Relaxed surfaces of Fe8Si (C2/m)

Miller indices refer to the conventional cell with roughly a = 20.8 Å, b = 4.0 Å, c = 4.9 Å, beta = 90.4°. A slab's termination, or an adsorbate's site, needn't be the most stable one. Unless it was free, the lattice is the bulk crystal's, which may come from another functional.

A (100) slab (16 Fe and 2 Si atoms, net moment 42.3 μB), relaxed in r2SCAN with the first 6 atoms held:
18
Lattice="4.0264 0 0 0 4.947 0 0 0 23.4533" pbc="T T F"
Si 2.013 2.403 10.55
Fe 2.013 4.876 10.541
Fe 0 0.781 11.667
Fe 0 3.241 11.711
Fe 2.013 4.022 12.827
Fe 2.013 1.548 12.873
Si 0 2.266 7.205
Fe 0 4.743 7.151
Fe 2.013 3.349 8.117
Fe 2.013 0.863 8.174
Fe 0 1.519 9.427
Fe 0 3.99 9.399
Fe 0 2.392 14.03
Fe 0 4.866 14.021
Fe 2.013 3.18 15.239
Fe 2.013 0.707 15.254
Fe 0 1.761 16.324
Fe 0 4.237 16.317

A (100) slab (16 Fe and 2 Si atoms, net moment 42.4 μB), relaxed in r2SCAN with the first 6 atoms held:
18
Lattice="4.0264 0 0 0 4.947 0 0 0 23.4141" pbc="T T F"
Fe 2.013 0.827 10.502
Fe 2.013 3.287 10.546
Fe 0 1.594 11.708
Fe 0 4.068 11.662
Fe 2.013 2.427 12.86
Fe 2.013 4.901 12.86
Fe 0 3.203 7.041
Fe 0 0.728 7.142
Fe 2.013 1.653 8.171
Fe 2.013 4.087 8.179
Si 0 2.433 9.426
Fe 0 4.912 9.359
Fe 0 3.273 13.954
Fe 0 0.775 14.053
Fe 2.013 1.44 15.299
Fe 2.013 3.933 15.298
Si 0 2.503 16.151
Fe 0 0.047 16.343

A (40-1) slab (48 Fe and 6 Si atoms, net moment 125.8 μB), relaxed in r2SCAN with the first 20 atoms held:
54
Lattice="4.0264 0 0 2.0132 14.3447 0 0 0 24.7774" pbc="T T F"
Fe 4.026 4.511 10.513
Fe 2.013 5.915 10.667
Fe 4.026 7.355 10.832
Fe 2.013 8.698 11.077
Si 4.026 10.135 11.253
Fe 2.013 11.555 11.441
Fe 4.026 12.902 11.639
Fe 0 0 11.856
Fe 2.013 1.443 12.073
Fe 4.026 2.79 12.272
Si 2.013 4.21 12.46
Fe 4.026 5.647 12.636
Fe 2.013 6.99 12.881
Fe 4.026 8.43 13.046
Fe 2.013 9.834 13.199
Fe 4.026 11.237 13.47
Fe 2.013 12.647 13.655
Fe 4.026 14.056 13.84
Fe 4.026 1.115 14.11
Fe 2.013 2.519 14.264
Fe 2.013 9.38 7.22
Fe 4.026 10.859 7.245
Fe 2.013 12.153 7.514
Si 4.026 13.551 7.676
Fe 4.026 0.562 7.863
Fe 2.013 1.915 8.055
Fe 4.026 3.386 8.279
Fe 2.013 4.837 8.503
Fe 4.026 6.182 8.676
Si 2.013 7.567 8.915
Fe 4.026 8.991 8.876
Fe 2.013 10.396 9.304
Fe 4.026 11.818 9.453
Fe 2.013 13.237 9.647
Fe 2.013 0.293 9.887
Fe 4.026 1.697 10.054
Fe 2.013 3.109 10.232
Fe 4.026 3.95 14.44
Fe 2.013 5.29 14.665
Si 4.026 6.706 14.838
Fe 2.013 8.144 15.039
Fe 4.026 9.511 15.24
Fe 2.013 10.976 15.436
Fe 4.026 12.475 15.765
Fe 2.013 13.853 15.899
Si 2.013 0.826 16.061
Fe 4.026 2.215 16.234
Fe 2.013 3.56 16.456
Fe 4.026 4.989 16.672
Fe 2.013 6.426 16.717
Fe 4.026 7.82 17.061
Fe 2.013 9.271 17.198
Fe 4.026 10.596 17.421
Fe 2.013 12.033 17.522

A (201) slab (48 Fe and 6 Si atoms, net moment 126.2 μB), relaxed in r2SCAN with the first 20 atoms held:
54
Lattice="4.0264 0 0 2.0132 11.564 0 0 0 27.2957" pbc="T T F"
Fe 4.026 4.64 11.302
Fe 4.026 2.136 11.532
Fe 2.013 11.196 11.762
Fe 2.013 8.807 12.059
Si 2.013 6.348 12.283
Fe 2.013 3.883 12.514
Fe 2.013 1.415 12.8
Fe 4.026 10.548 13.017
Fe 4.026 8.096 13.224
Fe 4.026 5.662 13.54
Fe 4.026 3.204 13.763
Fe 4.026 0.746 13.986
Fe 2.013 9.876 14.302
Fe 2.013 7.424 14.509
Fe 2.013 4.993 14.726
Fe 2.013 2.525 15.012
Si 2.013 0.06 15.243
Fe 4.026 9.165 15.467
Fe 4.026 6.776 15.764
Fe 4.026 4.272 15.994
Fe 4.026 0.241 7.156
Fe 2.013 9.303 7.345
Fe 2.013 6.788 7.638
Fe 2.013 1.82 8.003
Si 2.013 4.31 7.95
Fe 4.026 10.9 8.29
Fe 4.026 8.358 8.475
Fe 4.026 5.894 8.752
Fe 4.026 3.447 8.977
Fe 4.026 1.073 9.316
Fe 2.013 10.193 9.528
Fe 2.013 7.754 9.829
Fe 2.013 5.308 10.084
Fe 2.013 2.858 10.253
Fe 2.013 0.386 10.556
Si 4.026 9.471 10.762
Fe 4.026 7.037 11.011
Fe 4.026 1.779 16.223
Fe 2.013 10.94 16.512
Si 2.013 8.502 16.739
Fe 2.013 6.017 16.989
Fe 2.013 3.561 17.269
Fe 2.013 1.103 17.429
Fe 4.026 10.241 17.678
Fe 4.026 7.812 17.976
Fe 4.026 5.392 18.314
Fe 4.026 2.982 18.536
Fe 4.026 0.531 18.775
Fe 2.013 9.621 19.016
Fe 2.013 7.09 19.15
Si 2.013 2.081 19.546
Fe 2.013 4.545 19.494
Fe 4.026 11.184 19.916
Fe 4.026 8.775 20.105

A (20-1) slab (48 Fe and 6 Si atoms, net moment 125.4 μB), relaxed in r2SCAN with the first 20 atoms held:
54
Lattice="4.0264 0 0 2.0132 11.5244 0 0 0 27.3079" pbc="T T F"
Fe 4.026 9.766 11.283
Fe 2.013 8.369 11.547
Fe 4.026 6.972 11.812
Fe 2.013 5.554 11.993
Fe 4.026 4.173 12.285
Fe 2.013 2.753 12.577
Fe 4.026 1.4 12.764
Si 4.026 11.505 13.046
Fe 2.013 10.097 13.31
Fe 4.026 8.755 13.542
Fe 2.013 7.317 13.786
Fe 4.026 5.879 14.03
Fe 2.013 4.537 14.262
Si 4.026 3.129 14.527
Fe 2.013 1.709 14.808
Fe 4.026 0.357 14.995
Fe 4.026 10.461 15.287
Fe 2.013 9.08 15.579
Fe 4.026 7.662 15.76
Fe 2.013 6.265 16.025
Fe 2.013 10.447 7.224
Fe 4.026 8.985 7.342
Fe 2.013 7.652 7.616
Fe 4.026 6.211 7.772
Fe 2.013 4.797 8.149
Fe 4.026 3.432 8.295
Si 2.013 2.109 8.556
Fe 4.026 0.771 8.81
Fe 4.026 10.914 8.96
Fe 2.013 9.433 9.32
Fe 4.026 7.957 9.551
Fe 2.013 6.598 9.78
Si 4.026 5.209 10.055
Fe 2.013 3.81 10.335
Fe 4.026 2.468 10.543
Fe 2.013 1.033 10.788
Fe 2.013 11.19 11.084
Fe 4.026 4.868 16.293
Fe 2.013 3.448 16.488
Fe 4.026 2.066 16.754
Fe 2.013 0.654 17.057
Fe 2.013 10.819 17.229
Si 4.026 9.428 17.527
Fe 2.013 8.024 17.781
Fe 4.026 6.649 18.023
Fe 2.013 5.146 18.376
Fe 4.026 3.708 18.47
Fe 2.013 2.406 18.809
Si 4.026 1.011 18.98
Fe 4.026 11.202 19.306
Fe 2.013 9.818 19.389
Fe 4.026 8.384 19.786
Fe 2.013 7.047 20.008
Fe 4.026 5.569 20.092

A (001) slab (48 Fe and 6 Si atoms, net moment 124.8 μB), relaxed in r2SCAN with the first 18 atoms held:
54
Lattice="4.0264 0 0 2.0132 10.4305 0 0 0 28.1495" pbc="T T F"
Fe 4.026 0.033 12.024
Si 2.013 3.508 12.031
Si 4.026 6.988 12.017
Fe 4.026 2.351 12.874
Fe 2.013 5.827 12.881
Fe 4.026 9.315 12.862
Fe 4.026 4.685 13.63
Fe 2.013 8.112 13.634
Fe 2.013 1.238 13.659
Fe 4.026 0.044 14.497
Fe 2.013 3.528 14.504
Fe 4.026 6.99 14.491
Fe 4.026 9.28 15.336
Fe 4.026 2.406 15.36
Fe 2.013 5.833 15.365
Fe 2.013 1.203 16.133
Fe 4.026 4.692 16.114
Fe 2.013 8.168 16.121
Fe 4.026 0.032 7.199
Si 2.013 3.455 7.255
Si 4.026 6.98 7.268
Fe 2.013 5.794 7.805
Fe 4.026 2.355 7.875
Fe 4.026 9.266 7.942
Fe 2.013 1.209 8.616
Fe 4.026 4.683 8.593
Fe 2.013 8.063 8.614
Fe 4.026 0.014 9.544
Fe 2.013 3.515 9.596
Fe 4.026 6.954 9.599
Fe 4.026 2.382 10.395
Fe 2.013 5.812 10.398
Fe 4.026 9.256 10.394
Fe 2.013 1.174 11.184
Fe 4.026 4.668 11.168
Fe 2.013 8.148 11.183
Fe 4.026 0.059 16.966
Si 2.013 3.532 17.014
Si 4.026 7.004 17.009
Fe 4.026 2.386 17.798
Fe 2.013 5.846 17.801
Fe 4.026 9.332 17.779
Fe 2.013 1.252 18.598
Fe 4.026 4.71 18.584
Fe 2.013 8.142 18.585
Fe 4.026 0.059 19.535
Fe 2.013 3.555 19.568
Fe 4.026 7.016 19.561
Fe 4.026 2.393 20.213
Fe 2.013 5.856 20.225
Fe 4.026 9.336 20.194
Fe 2.013 1.214 20.98
Fe 4.026 4.704 21.006
Fe 2.013 8.197 20.981

A (110) slab (48 Fe and 6 Si atoms, net moment 125.7 μB), relaxed in r2SCAN with the first 18 atoms held:
54
Lattice="4.947 0 0 -0.0463 10.6229 0 0 0 25.5688" pbc="T T F"
Fe 1.594 8.347 11.032
Fe 4.068 8.302 11.023
Fe 0.833 0.032 11.478
Fe 3.26 10.609 11.469
Si 2.451 2.268 11.909
Fe 4.925 2.277 11.911
Fe 1.591 4.54 12.348
Fe 4.054 4.536 12.347
Fe 0.827 6.781 12.78
Fe 3.287 6.825 12.789
Fe 2.427 9.097 13.227
Fe 4.901 9.097 13.227
Fe 1.613 0.746 13.666
Fe 4.074 0.789 13.674
Fe 0.847 3.035 14.108
Fe 3.31 3.03 14.107
Si 2.45 5.303 14.545
Fe 4.922 5.294 14.544
Fe 4.261 9.05 7.169
Fe 1.79 9.112 7.16
Fe 3.405 0.732 7.529
Fe 0.926 0.775 7.557
Fe -0.01 3.009 7.969
Si 2.473 2.992 7.976
Fe 1.539 5.265 8.299
Fe 4.016 5.239 8.423
Fe 0.784 7.538 8.821
Fe 3.241 7.556 8.799
Fe -0.003 9.855 9.282
Fe 2.475 9.854 9.287
Fe 1.631 1.51 9.729
Fe 4.095 1.547 9.725
Fe 0.848 3.797 10.149
Fe 3.297 3.794 10.158
Si 2.423 6.051 10.581
Fe 4.899 6.052 10.559
Fe 4.076 7.543 15.003
Fe 1.599 7.579 15.014
Fe 0.782 9.886 15.449
Fe 3.248 9.851 15.436
Si 2.451 1.527 15.855
Fe 4.923 1.519 15.879
Fe 1.575 3.783 16.236
Fe 4.035 3.789 16.271
Fe 0.867 6.023 16.772
Fe 3.349 6.086 16.83
Fe 2.409 8.349 17.225
Fe 4.883 8.349 17.191
Fe 4.045 0.044 17.565
Fe 1.58 0.015 17.654
Fe 0.862 2.377 18
Fe 3.345 2.327 18.07
Si 2.289 4.519 18.353
Fe 4.749 4.563 18.446

A (510) slab (64 Fe and 8 Si atoms, net moment 168.7 μB), relaxed in r2SCAN with the first 28 atoms held:
72
Lattice="4.947 0 0 -0.0463 14.4955 0 0 0 25.4407" pbc="T T F"
Fe 0.801 6.654 10.624
Fe 3.264 6.651 10.621
Fe 1.548 12.784 10.944
Fe 4.022 12.751 10.912
Si 2.405 4.414 11.26
Fe 4.879 4.42 11.267
Fe 0.781 10.518 11.555
Fe 3.241 10.55 11.586
Fe 1.567 2.18 11.902
Fe 4.027 2.212 11.933
Si 2.403 8.316 12.228
Fe 4.876 8.309 12.222
Fe 3.214 14.442 12.544
Fe 0.74 14.475 12.576
Fe 1.545 6.079 12.868
Fe 4.007 6.076 12.865
Fe 2.381 12.215 13.193
Fe 4.854 12.215 13.193
Fe 0.801 3.858 13.521
Fe 3.264 3.854 13.518
Fe 1.548 9.988 13.842
Fe 4.022 9.955 13.81
Si 2.405 1.618 14.158
Fe 4.879 1.624 14.164
Fe 0.781 7.722 14.453
Fe 3.241 7.754 14.483
Fe 1.521 13.88 14.8
Fe 3.981 13.912 14.83
Fe 1.657 11.678 7.102
Fe 4.117 11.618 7.174
Fe 0.052 3.342 7.471
Fe 2.534 3.291 7.459
Fe 3.346 9.385 7.699
Fe 0.885 9.458 7.789
Fe 1.611 1.079 8.022
Fe 4.091 1.085 7.996
Fe -0.02 7.2 8.354
Si 2.448 7.225 8.397
Fe 0.729 13.327 8.663
Fe 3.188 13.347 8.657
Fe 1.493 5.036 8.905
Fe 3.97 5.029 9.002
Fe -0.033 11.097 9.321
Si 2.448 11.083 9.385
Fe 3.269 2.752 9.648
Fe 0.797 2.786 9.667
Fe 1.566 8.872 9.982
Fe 4.026 8.861 9.966
Fe 2.422 0.514 10.279
Fe 4.896 0.513 10.287
Si 2.404 5.512 15.12
Fe 4.874 5.513 15.149
Fe 3.207 11.639 15.432
Fe 0.726 11.682 15.462
Fe 1.525 3.286 15.718
Fe 3.979 3.278 15.757
Fe 2.341 9.409 16.083
Fe 4.819 9.414 16.08
Fe 3.341 1.012 16.543
Fe 0.864 1.063 16.459
Fe 4.04 7.153 16.727
Fe 1.58 7.161 16.773
Si 2.341 13.291 17.02
Fe 4.821 13.325 17.06
Fe 0.813 4.861 17.349
Fe 3.289 4.936 17.445
Fe 1.454 11.089 17.687
Fe 3.932 11.097 17.692
Si 2.274 2.757 17.895
Fe 4.742 2.703 17.95
Fe 0.558 8.834 18.257
Fe 3.038 8.846 18.269

A (401) slab (48 Fe and 6 Si atoms, net moment 127.7 μB), relaxed in r2SCAN with the first 20 atoms held:
54
Lattice="4.0264 0 0 2.0132 14.4084 0 0 0 24.7273" pbc="T T F"
Fe 4.026 4.047 10.495
Fe 2.013 12.204 10.651
Si 2.013 6.001 10.849
Fe 4.026 14.213 11.075
Fe 4.026 7.929 11.253
Fe 4.026 1.78 11.452
Fe 2.013 9.946 11.688
Fe 2.013 3.732 11.823
Fe 4.026 11.945 12.049
Fe 4.026 5.75 12.275
Fe 2.013 13.944 12.41
Fe 2.013 7.701 12.646
Fe 2.013 1.553 12.845
Fe 4.026 9.677 13.023
Si 4.026 3.481 13.249
Fe 2.013 11.686 13.447
Fe 2.013 5.434 13.603
Fe 4.026 13.651 13.84
Fe 4.026 7.46 14.076
Fe 4.026 1.209 14.232
Fe 2.013 9.009 7.104
Si 2.013 2.62 7.482
Fe 4.026 10.87 7.533
Fe 4.026 4.401 7.734
Fe 2.013 12.796 7.854
Fe 2.013 6.616 8.129
Fe 2.013 0.316 8.174
Fe 4.026 8.524 8.41
Fe 4.026 2.214 8.641
Fe 2.013 10.552 8.858
Fe 2.013 4.337 9.055
Fe 4.026 12.564 9.272
Fe 4.026 6.251 9.414
Si 4.026 0.056 9.712
Fe 2.013 8.278 9.855
Fe 2.013 2.005 10.036
Fe 4.026 10.242 10.272
Si 2.013 9.434 14.436
Fe 2.013 3.225 14.693
Fe 4.026 11.363 14.836
Fe 4.026 5.161 15.066
Fe 2.013 13.368 15.248
Fe 2.013 7.154 15.392
Fe 2.013 0.908 15.647
Fe 4.026 9.17 15.86
Fe 4.026 2.913 16.016
Fe 2.013 11.15 16.298
Fe 2.013 5.022 16.478
Fe 4.026 13.055 16.648
Si 4.026 6.938 16.661
Fe 4.026 0.617 17.003
Fe 2.013 8.784 17.114
Fe 2.013 2.516 17.318
Fe 4.026 10.795 17.591

A (111) slab (64 Fe and 8 Si atoms, net moment 168.6 μB), relaxed in r2SCAN with the first 26 atoms held:
72
Lattice="6.3784 0 0 1.235 10.551 0 0 0 26.3006" pbc="T T F"
Fe 5.073 8.55 11.007
Si 5.737 6.172 11.191
Fe 6.404 3.802 11.379
Fe 0.618 1.473 11.511
Fe 2.53 9.609 11.701
Fe 3.207 7.195 11.89
Fe 3.8 4.866 12.023
Si 4.467 2.496 12.211
Fe 5.13 0.118 12.394
Fe 6.992 8.269 12.544
Fe 1.276 5.928 12.733
Fe 1.952 3.57 12.929
Fe 2.546 1.192 13.056
Fe 4.448 9.374 13.244
Fe 5.115 7.005 13.432
Fe 5.71 4.627 13.559
Fe 6.386 2.27 13.756
Fe 1.905 10.479 13.945
Fe 2.531 8.079 14.094
Si 3.195 5.701 14.278
Fe 3.862 3.331 14.466
Fe 4.454 1.002 14.598
Fe 6.367 9.139 14.788
Fe 7.044 6.724 14.977
Fe 1.258 4.395 15.11
Si 1.925 2.025 15.298
Fe 3.142 10.471 7.182
Fe 3.756 8.103 7.322
Fe 4.264 5.669 7.497
Fe 5.017 3.339 7.629
Fe 5.827 0.918 7.836
Fe 1.265 9.051 7.906
Si 1.874 6.649 8.12
Fe 2.515 4.278 8.302
Fe 3.168 1.911 8.412
Fe 5.128 10.04 8.559
Fe 6.377 5.261 8.815
Fe 5.77 7.621 8.768
Si 0.633 2.936 9.144
Fe 1.303 0.6 9.326
Fe 3.162 8.777 9.478
Fe 3.814 6.416 9.662
Fe 4.483 4.05 9.843
Fe 5.096 1.661 9.956
Fe 6.996 9.832 10.153
Fe 1.268 7.468 10.343
Fe 1.864 5.097 10.483
Fe 2.556 2.733 10.657
Fe 3.225 0.39 10.858
Fe 3.804 10.207 15.481
Fe 4.449 7.81 15.643
Fe 5.112 5.462 15.839
Fe 5.797 3.093 16
Fe 6.395 0.729 16.131
Fe 1.898 8.901 16.334
Fe 2.568 6.523 16.527
Fe 3.175 4.136 16.64
Fe 3.838 1.781 16.823
Fe 5.729 9.993 16.98
Fe 6.347 7.649 17.233
Si 0.638 5.276 17.375
Fe 1.871 0.537 17.74
Fe 1.274 2.92 17.677
Fe 3.818 8.673 17.911
Fe 4.496 6.25 18.069
Fe 5.141 3.888 18.183
Si 5.781 1.501 18.373
Fe 1.215 9.634 18.509
Fe 1.939 7.237 18.672
Fe 2.647 4.832 18.842
Fe 3.386 2.478 19.003
Fe 3.872 0.065 19.115

A (601) slab (64 Fe and 8 Si atoms, net moment 170.9 μB), relaxed in r2SCAN with the first 36 atoms held:
72
Lattice="4.0264 0 0 2.0132 18.1775 0 0 0 24.1375" pbc="T T F"
Fe 2.013 0.054 9.948
Fe 4.026 2.085 9.909
Fe 2.013 4.148 9.937
Fe 2.013 8.103 9.916
Si 2.013 12.168 9.943
Si 4.026 6.118 9.954
Fe 4.026 10.183 9.981
Fe 4.026 14.137 9.959
Fe 2.013 16.201 9.988
Fe 2.013 10.135 11.345
Fe 4.026 16.2 11.35
Fe 4.026 0.076 11.37
Fe 2.013 2.08 11.368
Fe 4.026 4.084 11.365
Fe 2.013 6.138 11.385
Fe 4.026 8.149 11.365
Fe 4.026 12.202 11.39
Fe 2.013 14.189 11.37
Fe 4.026 6.137 12.747
Fe 2.013 0.011 12.798
Fe 4.026 2.075 12.827
Fe 2.013 4.106 12.787
Fe 2.013 8.2 12.776
Si 4.026 10.17 12.792
Fe 2.013 12.155 12.755
Fe 4.026 14.234 12.819
Si 2.013 16.219 12.782
Fe 4.026 0.063 14.209
Fe 2.013 2.074 14.188
Fe 4.026 4.127 14.208
Fe 2.013 6.131 14.206
Fe 4.026 8.136 14.204
Fe 2.013 10.189 14.224
Fe 4.026 12.2 14.204
Fe 2.013 14.187 14.184
Fe 4.026 16.254 14.229
Fe 2.013 3.963 7.115
Fe 4.026 9.958 7.135
Fe 2.013 0.166 7.164
Fe 4.026 6.243 7.162
Fe 2.013 12.161 7.181
Fe 4.026 14.19 7.163
Fe 2.013 16.163 7.176
Si 4.026 2.065 7.273
Si 2.013 8.098 7.259
Fe 4.026 0.027 8.501
Fe 2.013 2.091 8.543
Fe 4.026 4.147 8.453
Fe 2.013 6.064 8.468
Fe 2.013 10.16 8.486
Fe 4.026 12.124 8.471
Fe 2.013 14.178 8.511
Fe 4.026 16.217 8.498
Fe 4.026 8.14 8.568
Si 4.026 2.054 15.601
Fe 2.013 4.051 15.64
Fe 4.026 10.201 15.63
Fe 2.013 12.261 15.626
Si 4.026 14.287 15.575
Fe 2.013 16.177 15.615
Fe 2.013 0.129 15.66
Fe 4.026 6.102 15.673
Fe 2.013 8.157 15.67
Fe 2.013 6.073 17.013
Fe 4.026 8.153 17.015
Fe 2.013 10.233 17.008
Fe 4.026 12.258 17.043
Fe 2.013 2.171 17.086
Fe 4.026 4.062 17.064
Fe 2.013 14.166 17.081
Fe 4.026 16.358 17.07
Fe 2.013 18.083 17.067

A (31-1) slab (64 Fe and 8 Si atoms, net moment 171.1 μB), relaxed in r2SCAN with the first 36 atoms held:
72
Lattice="6.3784 0 0 2.53 11.422 0 0 0 24.1763" pbc="T T F"
Fe 0.001 0.006 9.927
Fe 3.837 1.273 9.938
Fe 1.294 2.539 9.949
Fe 5.088 3.801 9.925
Fe 2.549 5.085 9.932
Fe 3.8 7.605 9.922
Fe 7.654 8.882 9.945
Fe 6.404 6.362 9.955
Fe 5.115 10.167 9.951
Fe 6.996 4.474 11.325
Fe 5.71 8.235 11.343
Fe 1.92 0.601 11.372
Fe 5.755 1.909 11.364
Fe 3.212 3.217 11.356
Si 4.467 5.713 11.361
Fe 1.952 7.005 11.385
Si 3.195 9.527 11.368
Fe 7.044 10.766 11.403
Fe 0.044 0.017 12.803
Fe 3.838 1.279 12.779
Fe 1.295 2.545 12.79
Fe 5.13 3.812 12.801
Fe 2.546 5.073 12.777
Fe 6.386 6.358 12.783
Fe 3.862 7.635 12.807
Fe 7.636 8.878 12.773
Fe 5.113 10.155 12.797
Fe 5.757 1.873 14.224
Fe 3.213 3.182 14.216
Fe 7.048 4.49 14.208
Fe 4.454 5.747 14.177
Si 1.925 6.986 14.212
Fe 5.789 8.278 14.237
Fe 3.168 9.508 14.195
Si 7.032 10.8 14.219
Fe 1.972 0.617 14.255
Fe 6.298 6.439 7.048
Fe 3.774 7.551 7.048
Fe 3.86 1.275 7.097
Fe 1.315 2.428 7.065
Fe 4.996 3.826 7.078
Fe 2.686 5.156 7.058
Fe 7.711 8.824 7.099
Fe 5.051 10.25 7.063
Fe 2.532 11.4 7.105
Fe 1.926 0.631 8.485
Fe 5.764 1.955 8.469
Fe 3.142 3.209 8.47
Si 7.017 4.448 8.498
Fe 4.504 5.741 8.535
Fe 1.865 6.949 8.497
Fe 3.217 9.484 8.514
Fe 6.989 10.732 8.48
Si 5.689 8.281 8.558
Fe 1.309 2.548 15.645
Fe 6.384 6.351 15.639
Fe 5.119 10.148 15.602
Fe 3.913 1.254 15.691
Fe 5.128 3.818 15.684
Fe 2.592 5.106 15.704
Fe 3.809 7.636 15.681
Fe 7.717 8.928 15.675
Fe 2.549 11.38 15.703
Si 1.983 0.63 16.917
Si 5.781 8.266 16.93
Fe 5.884 1.849 17.029
Fe 3.239 3.094 17.015
Fe 7.057 4.433 16.996
Fe 4.554 5.811 17.027
Fe 1.832 7.07 17.002
Fe 6.916 10.703 17.032
Fe 3.409 9.576 17.063

A (310) slab (48 Fe and 6 Si atoms, net moment 127.3 μB), relaxed in r2SCAN with the first 18 atoms held:
54
Lattice="4.947 0 0 -0.0463 12.0529 0 0 0 23.4551" pbc="T T F"
Fe 1.591 1.984 10.572
Fe 4.054 1.98 10.569
Fe 1.594 6.012 10.578
Fe 4.068 5.972 10.554
Fe 1.567 10.02 10.572
Fe 4.027 10.058 10.594
Fe 0.827 3.959 11.715
Fe 3.287 3.998 11.737
Fe 3.26 8.006 11.732
Fe 0.801 12.037 11.74
Fe 3.264 12.034 11.738
Fe 0.787 8.046 11.755
Si 2.45 1.984 12.898
Fe 4.922 1.976 12.893
Fe 2.427 6 12.897
Fe 4.901 6 12.897
Si 2.405 10.016 12.896
Fe 4.879 10.024 12.901
Fe 1.706 3.996 7.061
Fe 1.804 8.033 7.121
Fe 4.29 8.017 7.129
Fe 1.685 12.042 7.066
Fe 4.19 0.005 7.195
Fe 4.173 3.981 7.191
Fe 0.826 1.99 8.235
Fe 3.253 1.989 8.222
Fe 0.785 5.995 8.19
Fe 3.237 6.026 8.201
Fe 3.228 10.011 8.211
Fe 0.776 10.052 8.215
Fe -0.011 3.995 9.404
Fe 2.435 8.02 9.412
Fe 4.909 8.016 9.415
Fe 4.896 12.031 9.407
Si 2.468 3.997 9.453
Si 2.427 12.034 9.461
Fe 4.075 3.962 14.05
Fe 1.545 8.02 13.997
Fe 1.525 12.013 13.998
Fe 3.994 12.014 14.034
Fe 1.596 3.993 14.067
Fe 4.025 8.047 14.069
Fe 0.873 1.933 15.244
Fe 3.357 1.967 15.308
Fe 0.836 6.047 15.295
Fe 3.327 6.003 15.298
Fe 0.85 10.043 15.287
Fe 3.333 10.028 15.337
Si 2.261 8.01 16.199
Si 2.242 12.031 16.226
Fe 2.315 3.992 16.325
Fe 4.809 3.981 16.322
Fe 4.707 12.034 16.332
Fe 4.713 8.014 16.373

A (11-1) slab (64 Fe and 8 Si atoms, net moment 169.6 μB), relaxed in r2SCAN with the first 26 atoms held:
72
Lattice="6.3784 0 0 -1.3067 10.5424 0 0 0 26.3524" pbc="T T F"
Fe 3.207 8.743 11.048
Fe 2.549 4.126 11.184
Fe 0.613 9.961 11.358
Fe 0.025 5.349 11.552
Fe 5.755 0.681 11.704
Fe 3.8 6.555 11.857
Fe 3.212 1.942 12.05
Fe 1.276 7.778 12.224
Fe 0.618 3.161 12.361
Fe 5.115 9.013 12.578
Si 4.467 4.344 12.73
Fe 2.531 10.234 12.896
Fe 1.952 5.581 13.103
Fe 1.295 0.908 13.249
Fe -0.669 6.777 13.395
Fe 5.13 2.124 13.602
Si 3.195 8.014 13.768
Fe 2.546 3.345 13.921
Fe 0.666 9.197 14.138
Fe 0.007 4.58 14.274
Fe 4.45 10.415 14.448
Fe 3.862 5.803 14.642
Fe 3.213 1.135 14.794
Fe 1.258 7.009 14.946
Fe 0.67 2.396 15.14
Fe 5.113 8.232 15.314
Fe 6.352 0.126 7.184
Fe 4.263 6.003 7.301
Fe 3.888 1.324 7.464
Fe 1.306 2.41 7.723
Si 1.885 7.093 7.772
Fe -0.535 8.27 7.978
Fe 5.034 3.721 8.056
Fe 3.109 9.492 8.189
Fe 2.497 4.834 8.406
Fe 1.966 0.214 8.581
Fe -0.039 5.996 8.665
Fe 5.764 1.524 8.96
Fe 3.841 7.347 9.138
Fe 3.156 2.687 9.296
Fe 1.275 8.556 9.517
Si 0.609 3.858 9.693
Fe 5.08 9.757 9.766
Fe 4.481 5.116 10.003
Fe 3.85 0.439 10.153
Fe 1.864 6.302 10.315
Fe 1.297 1.655 10.526
Si -0.628 7.526 10.686
Fe 5.081 2.893 10.853
Fe 4.448 3.606 15.435
Fe 2.575 9.469 15.653
Si 1.906 4.818 15.81
Fe 1.305 0.163 15.985
Fe -0.586 6.049 16.178
Fe 5.11 1.375 16.359
Fe 3.177 7.243 16.488
Fe 2.589 2.601 16.727
Si 0.68 8.48 16.801
Fe 0.01 3.788 16.994
Fe 4.514 9.67 17.19
Fe 3.812 4.998 17.357
Fe 3.186 0.321 17.568
Fe 1.319 6.344 17.81
Fe 0.701 1.566 17.929
Fe 5.161 7.521 18.08
Fe 4.589 2.855 18.251
Fe 2.635 8.661 18.415
Fe 1.806 4.131 18.499
Si -0.619 5.271 18.725
Fe -0.047 9.836 18.75
Fe 5.167 0.471 18.995
Fe 3.388 6.366 19.179
